Relaxed structures: Pmc21 ScAlN2(010) [wurtzite (10-10)] on Fd-3m Ge(111)

4 cells of ScAlN2(010) on 5 of Ge(111), with [100] along [1-21]; the film is strained by +4.3% and +1.4% in the plane and −2.8% along its normal. The learned potential PET-MAD placed the film on the substrate, for up to three pairs of terminations. DFT then relaxed up to 6 Å on each side of the interface, with the rest of the substrate held and the rest of the film rigid, and the same atoms of each slab alone.

The interface (32 Al, 70 Ge, 5 H, 64 N and 32 Sc atoms), relaxed in r2SCAN+rVV10:
203
Lattice="0 6.9296 0 -10.002 -3.4648 0 0 0 60.48" pbc="T T F"
H -7.991 -2.309 7.809
H -9.992 1.156 7.809
H -5.991 1.156 7.809
H -1.99 1.156 7.809
H -3.99 4.621 7.809
Ge -7.993 -2.308 9.35
Ge -9.993 1.157 9.35
Ge -5.992 1.157 9.35
Ge -1.992 1.157 9.35
Ge -3.992 4.622 9.35
Ge -9.994 -1.153 10.13
Ge -5.993 -1.153 10.13
Ge -7.994 2.312 10.13
Ge -3.993 2.312 10.13
Ge -1.992 5.776 10.13
Ge -9.995 -1.154 12.575
Ge -5.994 -1.154 12.575
Ge -7.994 2.31 12.575
Ge -3.993 2.311 12.575
Ge -1.993 5.775 12.575
Ge -7.995 0 13.397
Ge -3.994 0 13.397
Ge -9.995 3.465 13.397
Ge -5.994 3.465 13.397
Ge -1.993 3.465 13.397
Ge -8.002 0 15.846
Ge -4.001 0 15.846
Ge 0 0 15.846
Ge -6.001 3.465 15.846
Ge -2 3.465 15.846
Ge -8.002 -2.31 16.662
Ge -6.001 1.155 16.662
Ge -2 1.155 16.662
Ge -4.001 4.62 16.662
Ge 0 4.62 16.662
Ge -8.002 -2.31 19.112
Ge -6.001 1.155 19.112
Ge -2 1.155 19.112
Ge -4.001 4.62 19.112
Ge 0 4.62 19.112
Ge -6.001 -1.155 19.929
Ge -8.002 2.31 19.929
Ge -4.001 2.31 19.929
Ge 0 2.31 19.929
Ge -2 5.775 19.929
Ge -6.001 -1.155 22.379
Ge -8.002 2.31 22.379
Ge -4.001 2.31 22.379
Ge 0 2.31 22.379
Ge -2 5.775 22.379
Ge -8.002 0 23.196
Ge -4.001 0 23.196
Ge 0 0 23.196
Ge -6.001 3.465 23.196
Ge -2 3.465 23.196
Ge -8.09 -0.015 25.642
Ge -4.055 -0.032 25.633
Ge -5.98 3.446 25.646
Ge -0.011 6.898 25.626
Ge -2.042 3.472 25.706
Ge -7.987 -2.349 26.382
Ge -6.08 1.114 26.391
Ge -2.033 1.106 26.367
Ge -4.042 4.644 26.607
Ge -0.046 4.636 26.565
Ge -8.096 -2.393 28.802
Ge -2.032 1.076 28.764
Ge -6.007 1.158 28.809
Ge -9.955 1.096 29.062
Ge -4.187 4.582 29.15
Ge -3.979 2.141 29.64
Ge -0.075 2.157 29.596
Ge -6.427 -1.031 29.86
Ge -2.04 5.783 29.872
Ge -7.648 2.439 30.046
N -6.693 -0.874 31.816
Sc -4.455 -0.841 31.833
Sc -9.697 2.615 31.836
N -6.76 2.616 31.921
N -1.913 6.058 31.869
Sc -4.539 2.602 32.135
Sc -9.926 -0.867 32.155
N -1.97 2.625 32.302
Al -7.249 0.873 32.726
Al -7.25 4.341 32.736
N -9.144 -2.635 32.907
N -9.146 0.936 32.886
Al -2.287 0.877 32.872
Al -2.286 4.355 32.899
N -4.153 0.782 32.993
N -4.153 4.467 32.974
N -6.688 0.855 34.533
N -6.684 4.357 34.54
N -1.619 0.812 34.622
N -1.618 4.406 34.642
Al -9.74 -2.64 34.695
Al -4.812 0.836 34.715
Al -9.737 0.926 34.689
Al -4.81 4.386 34.705
N -9.369 -0.856 35.524
N -4.375 2.612 35.522
Sc -2.148 2.607 35.545
Sc -7.202 -0.858 35.58
N -4.396 -0.855 35.589
N -9.291 2.607 35.571
Sc -7.151 2.607 35.568
Sc -2.222 6.077 35.629
Sc -9.683 -0.858 37.651
N -6.862 -0.856 37.689
Sc -4.682 -0.858 37.651
Sc -9.683 2.607 37.651
N -6.862 2.609 37.689
Sc -4.682 2.607 37.651
N -1.861 2.609 37.689
N -1.861 6.074 37.689
Al -7.272 0.871 38.556
Al -2.271 0.871 38.556
Al -7.272 4.336 38.556
Al -2.271 4.336 38.556
N -9.153 -2.591 38.658
N -9.153 0.873 38.658
N -4.152 0.873 38.658
N -4.152 4.338 38.658
N -6.653 0.875 40.321
N -1.652 0.875 40.321
N -6.653 4.34 40.321
N -1.652 4.34 40.321
Al -9.771 -2.594 40.423
Al -9.771 0.871 40.423
Al -4.77 0.871 40.423
Al -4.77 4.336 40.423
N -9.364 -0.854 41.291
Sc -7.181 -0.858 41.328
N -4.363 -0.854 41.291
N -9.364 2.611 41.291
Sc -7.181 2.607 41.328
N -4.363 2.611 41.291
Sc -2.18 2.607 41.328
Sc -2.18 6.072 41.328
Sc -9.683 -0.858 43.401
N -6.862 -0.856 43.439
Sc -4.682 -0.858 43.401
Sc -9.683 2.607 43.401
N -6.862 2.609 43.439
Sc -4.682 2.607 43.401
N -1.861 2.609 43.439
N -1.861 6.074 43.439
Al -7.272 0.871 44.306
Al -2.271 0.871 44.306
Al -7.272 4.336 44.306
Al -2.271 4.336 44.306
N -9.153 -2.591 44.408
N -9.153 0.873 44.408
N -4.152 0.873 44.408
N -4.152 4.338 44.408
N -6.653 0.875 46.071
N -1.652 0.875 46.071
N -6.653 4.34 46.071
N -1.652 4.34 46.071
Al -9.771 -2.594 46.174
Al -9.771 0.871 46.174
Al -4.77 0.871 46.174
Al -4.77 4.336 46.174
N -9.364 -0.854 47.041
N -4.363 -0.854 47.041
N -9.364 2.611 47.041
N -4.363 2.611 47.041
Sc -7.181 -0.858 47.079
Sc -7.181 2.607 47.079
Sc -2.18 2.607 47.079
Sc -2.18 6.072 47.079
Sc -9.679 -0.855 49.147
Sc -4.678 -0.855 49.147
Sc -9.679 2.61 49.147
Sc -4.678 2.61 49.147
N -6.858 -0.856 49.187
N -6.858 2.609 49.187
N -1.857 2.609 49.187
N -1.857 6.074 49.187
Al -7.272 0.877 50.017
Al -2.271 0.877 50.017
Al -7.272 4.342 50.017
Al -2.271 4.342 50.017
N -9.146 -2.587 50.117
N -9.146 0.878 50.117
N -4.145 0.878 50.117
N -4.145 4.343 50.117
N -6.641 0.876 51.801
N -1.641 0.876 51.801
N -6.641 4.341 51.801
N -1.641 4.341 51.801
Al -9.723 -2.589 51.926
Al -9.723 0.876 51.926
Al -4.722 0.876 51.926
Al -4.722 4.341 51.926
N -9.27 -0.857 52.678
Sc -7.238 -0.855 52.689
N -4.269 -0.857 52.678
N -9.27 2.608 52.678
Sc -7.238 2.61 52.689
N -4.269 2.608 52.678
Sc -2.237 2.61 52.689
Sc -2.237 6.074 52.689

The strained slab of Pmc21 ScAlN2(010) [wurtzite (10-10)] alone (32 Al, 64 N and 32 Sc atoms), relaxed in r2SCAN+rVV10:
128
Lattice="0 6.9296 0 -10.002 -3.4648 0 0 0 34.56" pbc="T T F"
Sc -9.791 -0.89 6.924
Sc -4.789 -0.89 6.923
Sc -9.791 2.575 6.924
Sc -4.789 2.575 6.924
N -6.822 -0.89 6.966
N -6.822 2.575 6.966
N -1.821 2.575 6.966
N -1.821 6.04 6.966
Al -7.288 0.842 7.717
Al -2.287 0.842 7.718
Al -7.288 4.307 7.717
Al -2.287 4.307 7.718
N -9.211 -2.622 7.83
N -9.211 0.842 7.83
N -4.21 0.842 7.83
N -4.21 4.307 7.83
N -6.714 0.842 9.527
N -1.713 0.842 9.527
N -6.714 4.307 9.527
N -1.713 4.307 9.527
Al -9.839 -2.623 9.62
Al -9.839 0.842 9.62
Al -4.838 0.842 9.62
Al -4.838 4.307 9.62
N -9.415 -0.89 10.46
Sc -7.238 -0.89 10.5
N -4.413 -0.89 10.46
N -9.415 2.574 10.46
Sc -7.238 2.575 10.5
N -4.414 2.575 10.46
Sc -2.237 2.575 10.5
Sc -2.236 6.039 10.5
Sc -9.74 -0.892 12.567
N -6.919 -0.89 12.605
Sc -4.739 -0.892 12.567
Sc -9.74 2.573 12.567
N -6.919 2.575 12.605
Sc -4.739 2.573 12.567
N -1.918 2.575 12.605
N -1.918 6.04 12.605
Al -7.329 0.837 13.471
Al -2.328 0.837 13.471
Al -7.329 4.302 13.471
Al -2.328 4.302 13.471
N -9.21 -2.625 13.574
N -9.21 0.84 13.574
N -4.209 0.84 13.574
N -4.209 4.304 13.574
N -6.71 0.841 15.236
N -1.708 0.841 15.236
N -6.71 4.306 15.236
N -1.708 4.306 15.236
Al -9.828 -2.628 15.339
Al -9.828 0.837 15.339
Al -4.827 0.837 15.339
Al -4.827 4.302 15.339
N -9.421 -0.888 16.207
Sc -7.238 -0.892 16.244
N -4.42 -0.888 16.207
N -9.421 2.577 16.207
Sc -7.238 2.573 16.244
N -4.42 2.577 16.207
Sc -2.237 2.573 16.244
Sc -2.237 6.038 16.244
Sc -9.74 -0.892 18.317
Sc -4.739 -0.892 18.317
Sc -9.74 2.573 18.317
Sc -4.739 2.573 18.317
N -6.919 -0.89 18.355
N -6.919 2.575 18.355
N -1.918 2.575 18.355
N -1.918 6.04 18.355
Al -7.329 0.837 19.222
Al -2.328 0.837 19.222
Al -7.329 4.302 19.222
Al -2.328 4.302 19.222
N -9.21 -2.625 19.324
N -9.21 0.84 19.324
N -4.209 0.84 19.324
N -4.209 4.304 19.324
N -6.71 0.841 20.987
N -1.708 0.841 20.987
N -6.71 4.306 20.987
N -1.708 4.306 20.987
Al -9.828 -2.628 21.09
Al -9.828 0.837 21.09
Al -4.827 0.837 21.09
Al -4.827 4.302 21.09
N -9.421 -0.888 21.957
Sc -7.238 -0.892 21.995
N -4.42 -0.888 21.957
N -9.421 2.577 21.957
Sc -7.238 2.573 21.995
N -4.42 2.577 21.957
Sc -2.237 2.573 21.995
Sc -2.237 6.038 21.995
Sc -9.736 -0.888 24.063
N -6.915 -0.89 24.102
Sc -4.735 -0.888 24.063
Sc -9.736 2.576 24.063
N -6.915 2.575 24.102
Sc -4.735 2.576 24.063
N -1.914 2.575 24.102
N -1.914 6.04 24.102
Al -7.329 0.843 24.933
Al -2.328 0.843 24.933
Al -7.329 4.308 24.933
Al -2.328 4.308 24.933
N -9.203 -2.621 25.033
N -9.203 0.844 25.033
N -4.202 0.844 25.033
N -4.202 4.309 25.033
N -6.698 0.842 26.717
N -1.697 0.842 26.717
N -6.698 4.307 26.717
N -1.697 4.307 26.717
Al -9.78 -2.623 26.841
Al -9.78 0.842 26.841
Al -4.779 0.842 26.841
Al -4.779 4.307 26.841
N -9.326 -0.891 27.593
Sc -7.295 -0.889 27.605
N -4.325 -0.891 27.593
N -9.326 2.574 27.593
Sc -7.295 2.576 27.605
N -4.325 2.574 27.593
Sc -2.294 2.576 27.605
Sc -2.294 6.04 27.605
